Relaxed surfaces of BaSiLi2S4 (I-42m)

Miller indices refer to the conventional cell with roughly a = 6.6 Å, c = 8.0 Å. A slab's termination, or an adsorbate's site, needn't be the most stable one. Unless it was free, the lattice is the bulk crystal's, which may come from another functional.

A (100) slab (4 Ba, 8 Li, 16 S and 4 Si atoms), relaxed in r2SCAN:
32
Lattice="6.6022 0 0 0 8.0787 0 0 0 28.1635" pbc="T T F"
S 5.482 2.662 7.821
S 1.12 5.417 7.821
Si 0 4.039 8.949
Ba 0 0 9.052
Li 3.697 2.536 9.368
Li 2.905 5.543 9.368
S 1.365 2.909 10.239
S 5.238 5.17 10.239
S 4.602 1.194 11.227
S 2 6.885 11.227
Li 0.095 2.046 12.346
Li 6.508 6.033 12.346
Si 3.301 0 12.431
Ba 3.301 4.039 12.536
S 2.117 1.267 13.669
S 4.485 6.811 13.669
S 5.418 2.772 14.494
S 1.184 5.307 14.494
Ba 0 0 15.627
Si 0 4.039 15.732
Li 3.396 1.994 15.818
Li 3.207 6.085 15.818
S 1.301 2.845 16.937
S 5.301 5.233 16.937
S 4.666 1.13 17.924
S 1.937 6.948 17.924
Li 0.396 1.504 18.796
Li 6.206 6.575 18.796
Ba 3.301 4.039 19.111
Si 3.301 0 19.215
S 2.181 1.377 20.343
S 4.421 6.701 20.343

A (110) slab (3 Ba, 6 Li, 12 S and 3 Si atoms), relaxed in r2SCAN:
24
Lattice="6.1734 0 0 -0.8874 6.1093 0 0 0 29.8054" pbc="T T F"
S 1.059 0.916 8.534
Li 5.334 2.143 8.714
Si 0.129 0.078 10.22
S 4.205 0.501 10.195
Ba 2.447 3.257 10.261
S -0.571 4.041 10.258
S 0.945 0.938 12.007
Li 3.245 0.211 12.554
Li 5.627 2.994 12.583
S 3.412 4.095 13.157
S 3.271 1.108 14.903
Si 2.631 3.144 14.903
S 0.501 3.235 14.903
Ba -0.777 6.107 14.903
S 3.412 4.095 16.648
Li 5.627 2.994 17.222
Li 3.245 0.211 17.252
S 0.945 0.938 17.798
Ba 2.447 3.257 19.544
S -0.571 4.041 19.547
Si 0.129 0.078 19.585
S 4.205 0.501 19.61
Li 5.334 2.143 21.091
S 1.059 0.916 21.271

A (101) slab (6 Ba, 12 Li, 24 S and 6 Si atoms), relaxed in r2SCAN:
48
Lattice="6.6022 0 0 0 10.4333 0 0 0 31.1366" pbc="T T F"
Ba 6.578 0.199 8.215
S 5.49 3.004 8.566
S 1.95 8.364 8.712
Li 0.212 6.716 9.353
Li 3.68 2.086 9.881
S 1.282 4.874 10.305
S 4.489 10.188 10.341
Si 0.01 3.2 10.352
Si 3.249 8.411 10.398
S 4.587 6.772 10.497
S 1.284 1.471 10.609
Li 3.339 4.851 11.554
Li 6.575 9.867 11.78
S 5.24 3.262 12.015
S 2.059 8.512 12.185
Ba 6.548 6.251 12.974
Ba 3.237 1.009 13.102
S 2.026 3.993 13.798
S 5.329 9.199 13.851
Li 6.529 2.615 14.227
Li 3.257 7.8 14.292
S 1.164 0.687 15.424
S 4.486 5.894 15.385
Si 3.237 4.173 15.538
Si 6.538 9.377 15.598
S 4.465 2.429 15.712
S 1.185 7.656 15.751
Li 6.558 5.749 16.845
Li 3.228 0.501 16.91
S 2.028 4.351 17.285
S 5.327 9.557 17.339
Ba 6.539 2.108 18.035
Ba 3.247 7.299 18.162
S 5.36 5.037 18.952
S 1.938 10.288 19.121
Li 3.274 3.683 19.356
Li 0.038 8.698 19.583
S 4.585 1.645 20.528
S 1.286 6.778 20.64
Si 6.55 5.138 20.738
S 1.188 3.361 20.796
S 4.583 8.675 20.831
Si 3.311 10.35 20.785
Li 0.379 1.03 21.255
Li 3.513 6.834 21.784
S 5.251 5.186 22.425
S 2.189 0.112 22.57
Ba 3.277 2.918 22.921

A (001) slab (3 Ba, 6 Li, 12 S and 3 Si atoms), relaxed in r2SCAN:
24
Lattice="6.6022 0 0 0 6.6022 0 0 0 27.9181" pbc="T T F"
Li 0 3.301 8.26
S 1.182 1.338 8.676
S 5.42 5.265 8.676
Si 0 0 9.839
Ba 3.301 3.301 10.043
S 5.355 1.2 11.128
S 1.247 5.402 11.128
Li 3.301 0 11.886
Li 0 3.301 11.896
S 2.068 2.074 12.728
S 4.535 4.529 12.728
Ba 0 0 13.959
Si 3.301 3.301 13.959
S 4.535 2.074 15.19
S 2.068 4.529 15.19
Li 3.301 0 16.032
Li 0 3.301 16.022
S 1.247 1.2 16.79
S 5.355 5.402 16.79
Ba 3.301 3.301 17.875
Si 0 0 18.079
S 5.42 1.338 19.242
S 1.182 5.265 19.242
Li 0 3.301 19.659
